Relaxed crystal structures

Y2HfSi (I4/mmm), relaxed in r2SCAN:
{"group": "I4/mmm", "cell": {"a": 3.537, "c": 33.272}, "sites": [["Y", "4e", 0, 0, 0.0534], ["Y", "4e", 0, 0, 0.3688], ["Hf", "4e", 0, 0, 0.2754], ["Si", "4e", 0, 0, 0.1885]]}

Y2HfSi (P42/n), relaxed in r2SCAN:
{"group": "P4_2/n", "origin": 2, "cell": {"a": 11.685, "c": 5.693}, "sites": [["Y", "8g", 0.1641, 0.6332, 0.7276], ["Hf", "8g", 0.1247, 0.2819, 0.522], ["Y", "8g", 0.0796, 0.5358, 0.2358], ["Si", "8g", 0.0599, 0.2947, 0.0345]]}

Y2HfSi (P4/nmm), relaxed in r2SCAN:
{"group": "P4/nmm", "origin": 1, "cell": {"a": 4.149, "c": 11.927}, "sites": [["Hf", "2a", 0, 0, 0], ["Si", "2c", 0, 0.5, 0.1589], ["Y", "2c", 0, 0.5, 0.7689], ["Y", "2c", 0, 0.5, 0.4148]]}

Y2HfSi (I4/mmm), relaxed in r2SCAN:
{"group": "I4/mmm", "cell": {"a": 4.109, "c": 24.176}, "sites": [["Hf", "4c", 0, 0.5, 0], ["Si", "4e", 0, 0, 0.0804], ["Y", "4e", 0, 0, 0.3834], ["Y", "4e", 0, 0, 0.2072]]}

YHfSi (P4/nmm), relaxed in r2SCAN:
{"group": "P4/nmm", "origin": 1, "cell": {"a": 4.165, "c": 7.763}, "sites": [["Hf", "2a", 0, 0, 0], ["Si", "2c", 0, 0.5, 0.2503], ["Y", "2c", 0, 0.5, 0.6515]]}

Y2HfSi (Pbcm), relaxed in r2SCAN:
{"group": "Pbcm", "cell": {"a": 57.598, "b": 5.952, "c": 5.885}, "sites": [["Hf", "4c", 0, 0.25, 0], ["Hf", "4c", 0.1343, 0.25, 0], ["Hf", "4c", 0.8657, 0.25, 0], ["Hf", "4c", 0.2686, 0.25, 0], ["Hf", "4c", 0.7316, 0.25, 0], ["Si", "4d", 0.0336, 0, 0.25], ["Si", "4d", 0.1007, 0.5, 0.25], ["Si", "4d", 0.1679, 0, 0.25], ["Si", "4d", 0.2352, 0.4995, 0.25], ["Si", "4d", 0.3011, 0.0002, 0.25], ["Y", "4d", 0.0467, 0.5, 0.25], ["Y", "4d", 0.0875, 0, 0.25], ["Y", "4d", 0.1812, 0.5, 0.25], ["Y", "4d", 0.2215, 0.0001, 0.25], ["Y", "4d", 0.316, 0.5113, 0.25], ["Y", "4d", 0.3542, 0.046, 0.25], ["Y", "4d", 0.3867, 0.5639, 0.25], ["Y", "4d", 0.4189, 0.0694, 0.25], ["Y", "4d", 0.4514, 0.572, 0.25], ["Y", "4d", 0.4839, 0.0721, 0.25]]}

Y2HfSi (I4/mcm), relaxed in r2SCAN:
{"group": "I4/mcm", "cell": {"a": 7.04, "c": 34.248}, "sites": [["Hf", "8h", 0.1721, 0.6721, 0], ["Hf", "8f", 0, 0, 0.0477], ["Si", "16l", 0.3749, 0.8749, 0.0545], ["Y", "16l", 0.1745, 0.6745, 0.1144], ["Y", "16l", 0.3369, 0.8369, 0.2077]]}

Y2HfSi (P4/mbm), relaxed in r2SCAN:
{"group": "P4/mbm", "cell": {"a": 7.079, "c": 32.636}, "sites": [["Y", "2a", 0, 0, 0], ["Y", "2d", 0, 0.5, 0], ["Y", "8k", 0.1832, 0.6832, 0.0903], ["Hf", "4e", 0, 0, 0.1597], ["Si", "8k", 0.3766, 0.8766, 0.1533], ["Hf", "8k", 0.1727, 0.6727, 0.21], ["Hf", "4e", 0, 0, 0.2607], ["Si", "8k", 0.3762, 0.8762, 0.2666], ["Y", "8k", 0.1796, 0.6796, 0.3291], ["Y", "4e", 0, 0, 0.4138], ["Y", "4f", 0, 0.5, 0.4259], ["Y", "4h", 0.2519, 0.7519, 0.5]]}

Y2HfSi (Cm), relaxed in r2SCAN:
{"group": "Cm", "cell": {"a": 10.024, "b": 10.029, "c": 39.935, "beta": 93.6}, "sites": [["Y", "2a", 0, 0, 0], ["Y", "2a", 0.0086, 0, 0.2669], ["Y", "2a", 0.0343, 0, 0.1305], ["Y", "2a", 0.1609, 0, 0.3467], ["Y", "2a", 0.1834, 0, 0.8045], ["Y", "2a", 0.2345, 0, 0.935], ["Y", "2a", 0.2541, 0, 0.7217], ["Y", "2a", 0.2665, 0, 0.0655], ["Y", "2a", 0.2989, 0, 0.193], ["Y", "2a", 0.4678, 0, 0.87], ["Y", "2a", 0.5007, 0, 0.0002], ["Y", "2a", 0.5129, 0, 0.3467], ["Y", "2a", 0.5316, 0, 0.1304], ["Y", "2a", 0.6072, 0, 0.7217], ["Y", "2a", 0.6249, 0, 0.2668], ["Y", "2a", 0.7196, 0, 0.8045], ["Y", "2a", 0.7337, 0, 0.935], ["Y", "2a", 0.7669, 0, 0.0654], ["Y", "2a", 0.7984, 0, 0.1929], ["Y", "2a", 0.9681, 0, 0.8707], ["Y", "4b", 0.0167, 0.25, 0.0652], ["Y", "4b", 0.0497, 0.2498, 0.1976], ["Y", "4b", 0.2178, 0.25, 0.8699], ["Y", "4b", 0.2503, 0.2497, 0.0002], ["Y", "4b", 0.283, 0.2513, 0.1305], ["Y", "4b", 0.3169, 0.192, 0.2668], ["Y", "4b", 0.3369, 0.324, 0.3467], ["Y", "4b", 0.4307, 0.3235, 0.7212], ["Y", "4b", 0.451, 0.2308, 0.8028], ["Y", "4b", 0.4841, 0.2503, 0.9351], ["Hf", "2a", 0.1892, 0, 0.4437], ["Hf", "2a", 0.2112, 0, 0.5345], ["Hf", "2a", 0.2346, 0, 0.6251], ["Hf", "2a", 0.5332, 0, 0.4437], ["Hf", "2a", 0.5566, 0, 0.5345], ["Hf", "2a", 0.5785, 0, 0.6251], ["Hf", "4b", 0.1009, 0.25, 0.4026], ["Hf", "4b", 0.1223, 0.25, 0.4881], ["Hf", "4b", 0.1455, 0.25, 0.5809], ["Hf", "4b", 0.1669, 0.25, 0.6666], ["Hf", "4b", 0.3612, 0.3279, 0.4438], ["Hf", "4b", 0.3839, 0.3274, 0.5345], ["Hf", "4b", 0.4066, 0.3278, 0.6251], ["Si", "2a", 0.0193, 0, 0.5796], ["Si", "2a", 0.0434, 0, 0.671], ["Si", "2a", 0.7241, 0, 0.3977], ["Si", "2a", 0.7485, 0, 0.4894], ["Si", "2a", 0.7711, 0, 0.5796], ["Si", "2a", 0.7926, 0, 0.671], ["Si", "2a", 0.9752, 0, 0.3978], ["Si", "2a", 0.9967, 0, 0.4894], ["Si", "4b", 0.0774, 0.25, 0.3089], ["Si", "4b", 0.19, 0.25, 0.7584], ["Si", "4b", 0.3497, 0.1255, 0.3977], ["Si", "4b", 0.3726, 0.124, 0.4894], ["Si", "4b", 0.3951, 0.124, 0.5796], ["Si", "4b", 0.418, 0.1249, 0.671]]}

Y2HfSi (Pnma), relaxed in r2SCAN:
{"group": "Pnma", "cell": {"a": 7.051, "b": 9.038, "c": 6.403}, "sites": [["Y", "8d", 0.1863, 0.0575, 0.3545], ["Hf", "4c", 0.0317, 0.25, 0.8323], ["Si", "4c", 0.8619, 0.25, 0.4614]]}

Y3Hf5Si5 (P4/mbm), relaxed in r2SCAN:
{"group": "P4/mbm", "cell": {"a": 7.095, "c": 21.163}, "sites": [["Hf", "4g", 0.1727, 0.6727, 0], ["Hf", "4e", 0, 0, 0.0874], ["Si", "8k", 0.3759, 0.8759, 0.0848], ["Hf", "8k", 0.172, 0.672, 0.1707], ["Hf", "4e", 0, 0, 0.2487], ["Si", "8k", 0.3743, 0.8743, 0.2569], ["Y", "8k", 0.1739, 0.6739, 0.3525], ["Si", "4e", 0, 0, 0.4176], ["Y", "4h", 0.3233, 0.8233, 0.5]]}

Y2HfSi (C2/m), relaxed in r2SCAN:
{"group": "C2/m", "cell": {"a": 10.039, "b": 10.046, "c": 39.807, "beta": 93.63}, "sites": [["Y", "4i", 0.0841, 0, 0.3361], ["Y", "4i", 0.1163, 0, 0.4672], ["Y", "4i", 0.1293, 0, 0.8125], ["Y", "4i", 0.1497, 0, 0.5987], ["Y", "4i", 0.1996, 0, 0.7295], ["Y", "4i", 0.2237, 0, 0.1875], ["Y", "4i", 0.3353, 0, 0.2705], ["Y", "4i", 0.3495, 0, 0.4012], ["Y", "4i", 0.384, 0, 0.5329], ["Y", "4i", 0.4156, 0, 0.6632], ["Y", "8j", 0.047, 0.3234, 0.1871], ["Y", "8j", 0.0675, 0.2314, 0.2688], ["Y", "8j", 0.1012, 0.2504, 0.4014], ["Y", "8j", 0.1322, 0.25, 0.5337], ["Y", "8j", 0.1655, 0.2499, 0.6638], ["Hf", "4g", 0, 0.3275, 0], ["Hf", "4i", 0.1492, 0, 0.9092], ["Hf", "4i", 0.1727, 0, 0], ["Hf", "4i", 0.1948, 0, 0.0908], ["Hf", "8j", 0.0228, 0.3278, 0.0908], ["Hf", "8j", 0.2167, 0.25, 0.8675], ["Hf", "8j", 0.2383, 0.25, 0.9536], ["Si", "4i", 0.3402, 0, 0.8632], ["Si", "4i", 0.3645, 0, 0.9548], ["Si", "4i", 0.3872, 0, 0.0452], ["Si", "4i", 0.409, 0, 0.1367], ["Si", "8j", 0.0114, 0.1241, 0.0452], ["Si", "8j", 0.0344, 0.1249, 0.1368], ["Si", "8j", 0.1937, 0.25, 0.7758]]}

Y2HfSi (Pbcm), relaxed in r2SCAN:
{"group": "Pbcm", "cell": {"a": 46.146, "b": 5.95, "c": 5.884}, "sites": [["Y", "4d", 0.0203, 0.0708, 0.25], ["Y", "4d", 0.0608, 0.5693, 0.25], ["Y", "4d", 0.1011, 0.0638, 0.25], ["Y", "4d", 0.1416, 0.5458, 0.25], ["Y", "4d", 0.1894, 0.0112, 0.25], ["Y", "4d", 0.3073, 0.5001, 0.25], ["Y", "4d", 0.3577, 0, 0.25], ["Y", "4d", 0.4745, 0.5, 0.25], ["Hf", "4c", 0.2488, 0.25, 0], ["Hf", "4c", 0.4162, 0.25, 0], ["Hf", "4c", 0.5838, 0.25, 0], ["Hf", "4c", 0.7514, 0.25, 0], ["Si", "4d", 0.2079, 0.5002, 0.25], ["Si", "4d", 0.2902, 0.9995, 0.25], ["Si", "4d", 0.3743, 0.5, 0.25], ["Si", "4d", 0.4582, 0, 0.25]]}
